Relaxed point defects in Mn3Co4Al (I4/mmm)

Each is one defect in a periodic cell, named by the atoms that it adds and removes. Nearby atoms may have rearranged, and its site needn't be the most stable one. Unless it was free, the lattice is the bulk crystal's, which may come from another functional.

One interstitial H atom (Al5Co20HMn15, net moment 61.1 μB), relaxed in r2SCAN with the lattice free:
41
Lattice="-6.0158 2.0037 5.7109 6.0145 -2.0049 5.71 2.0054 6.0152 5.7096" pbc="T T T"
Mn 0.009 0.005 2.847
Co 2.006 0.009 4.245
Co 0.012 2.009 4.241
Mn -2.027 1.979 5.641
Al 0.007 -0.003 5.695
Al 4.02 0.007 5.704
Mn 2.03 2.012 5.69
Al 0.028 4.027 5.681
Co 0.072 1.982 7.144
H -1.383 2.621 7.147
Co -2.022 4.076 7.144
Co 2.014 0.011 7.157
Co 6.024 0.005 7.157
Co -4.009 2.011 7.157
Co 4.024 2.01 7.158
Co 2.018 4.012 7.154
Co 0.007 6.021 7.153
Mn 0.008 -0.003 8.549
Mn 4.021 0.006 8.539
Mn 4.017 4.013 8.544
Mn -2.025 1.981 8.624
Mn 2.027 2.01 8.566
Mn 6.025 2.008 8.56
Mn -4.008 4.017 8.551
Mn 0.024 4.023 8.561
Mn -1.996 6.03 8.562
Co 2.008 0.005 9.944
Co 0.012 2.005 9.949
Co -1.994 4.019 9.947
Co 2.018 4.014 9.949
Co -3.996 6.02 9.947
Co 0.007 6.016 9.943
Co 4.023 2.014 9.953
Co 6.025 4.01 9.955
Mn 0.009 0.004 11.41
Al 2.007 2.011 11.403
Mn 0.01 4.011 11.408
Mn 4.018 4.029 11.402
Al -1.997 6.018 11.41
Co 2.016 4.014 12.867
Co 0.01 6.01 12.866

One Mn vacancy (Al9Co36Mn26, net moment 112.5 μB), relaxed in r2SCAN:
71
Lattice="-6.0007 -6.0007 -5.6927 -6.0007 6.0007 -5.6927 6.0007 6.0007 -5.6927" pbc="T T T"
Mn -5.994 6.001 -17.064
Mn -3.986 3.99 -14.243
Mn -3.986 8.011 -14.243
Co -8.003 2.001 -12.85
Co -6 4.035 -12.858
Co -4.04 6.001 -12.87
Co -3.993 2.003 -12.825
Co -2 4.006 -12.84
Co -2 7.996 -12.84
Al -9.991 2.004 -11.391
Al -6.02 2.013 -11.402
Al -1.988 2.022 -11.385
Mn -8.001 3.998 -11.385
Mn -4.001 4.015 -11.394
Al -2.006 6.001 -11.393
Mn -4.001 7.986 -11.394
Al -1.988 9.979 -11.385
Al -5.994 6.001 -11.35
Co -4.016 2.02 -9.967
Co -10.015 0 -9.919
Co -6.003 0 -9.937
Co -7.999 1.994 -9.935
Co 0.016 1.986 -9.922
Co -6 3.997 -9.928
Co -1.999 3.995 -9.938
Co -3.997 6.001 -9.929
Co -0.006 6.001 -9.933
Co -1.999 8.006 -9.938
Co 0.016 10.016 -9.922
Mn -2 -1.96 -8.575
Mn -2 1.959 -8.575
Mn -2.007 6.001 -8.555
Mn 1.993 6.001 -8.553
Mn -5.996 -1.997 -8.548
Mn -8.003 0 -8.533
Mn -3.984 0 -8.53
Co -0.029 0 -8.548
Mn -5.996 1.997 -8.548
Mn -7.999 4.001 -8.531
Mn -4 3.995 -8.532
Mn -0.002 3.993 -8.534
Mn -0.002 8.008 -8.534
Co -3.994 -1.996 -7.15
Co -3.994 1.996 -7.15
Co 0.001 1.966 -7.166
Co -2.002 4 -7.158
Co -0.022 6.001 -7.157
Co -6.007 -4.001 -7.13
Co -6 0 -7.146
Co -1.946 0 -7.136
Co -6.007 4.001 -7.13
Co 2.008 3.998 -7.132
Co -3.998 6.001 -7.145
Co 3.987 6.001 -7.143
Mn -5.996 -1.991 -5.694
Al -3.991 0 -5.696
Mn -5.996 1.991 -5.694
Mn -2.001 2.002 -5.692
Al -3.99 3.996 -5.699
Al -0.02 3.987 -5.71
Mn -2.005 6.001 -5.696
Mn 1.929 6.001 -5.727
Co 1.985 3.98 -4.275
Co -4.002 -1.999 -4.24
Co -2.003 0 -4.236
Co -4.002 1.999 -4.24
Co 0.001 2.004 -4.236
Co -1.998 4.007 -4.242
Mn 0 0 -2.848
Mn -1.998 2 -2.838
Mn 2 2.006 -2.839

One Co vacancy (Al9Co35Mn27, net moment 111.7 μB), relaxed in r2SCAN:
71
Lattice="-6.0007 -6.0007 -5.6927 -6.0007 6.0007 -5.6927 6.0007 6.0007 -5.6927" pbc="T T T"
Mn -4.004 4.007 -14.241
Co -7.993 2 -12.844
Co -4.008 2 -12.844
Co -6.001 4.005 -12.845
Co -2.004 3.994 -12.824
Co -4.005 6.007 -12.84
Co -1.996 8.001 -12.843
Al -9.97 2 -11.395
Al -6.001 2 -11.389
Al -2.031 2 -11.395
Mn -7.983 4.001 -11.392
Mn -4.018 4.001 -11.392
Al -6.001 5.997 -11.373
Al -2.006 6.015 -11.389
Mn -3.999 8.001 -11.374
Mn 0 8.001 -11.381
Al -2.006 9.987 -11.389
Co -9.968 -0.005 -9.957
Co -2.033 -0.005 -9.957
Co -2.033 4.006 -9.957
Co -6.001 0.005 -9.926
Co -8.003 2 -9.932
Co -3.999 2 -9.932
Co -6.001 3.996 -9.926
Co -4 5.999 -9.925
Co 0 5.989 -9.931
Co -1.995 8.001 -9.927
Co 0 10.013 -9.931
Mn -6.001 -1.996 -8.545
Mn -1.997 -1.994 -8.549
Mn -8.004 0.003 -8.528
Mn -3.998 0.003 -8.528
Mn 0 0.035 -8.535
Mn -6.001 2 -8.55
Mn -1.968 2 -8.549
Mn 1.968 2 -8.549
Mn -3.998 3.998 -8.528
Mn 0 3.965 -8.535
Mn -6.001 5.996 -8.545
Mn -1.997 5.994 -8.549
Mn 1.997 5.994 -8.549
Mn -3.998 8.001 -8.528
Mn 0 8.001 -8.533
Co 0 5.996 -7.153
Co -6.001 -4 -7.147
Co -3.996 -2.007 -7.131
Co -6.001 0.011 -7.146
Co -1.996 0.007 -7.147
Co -4.004 2 -7.15
Co 0 2 -7.103
Co -6.001 3.99 -7.146
Co -1.996 3.994 -7.147
Co 1.996 3.994 -7.147
Co -3.996 6.007 -7.131
Co 3.996 6.007 -7.131
Mn -6.001 -1.963 -5.708
Al -3.994 0.014 -5.697
Mn -2.002 2 -5.681
Al -3.994 3.986 -5.697
Al 0 4.005 -5.681
Mn -6.001 5.964 -5.708
Mn -1.982 6 -5.7
Mn 1.982 6 -5.7
Co -3.968 -1.995 -4.264
Co -2.001 -0.002 -4.232
Co -4.005 2 -4.235
Co 0 2 -4.23
Co -2.001 4.002 -4.232
Co 2.001 4.002 -4.232
Mn -2.003 -2.003 -2.836
Mn -2.003 2 -2.836
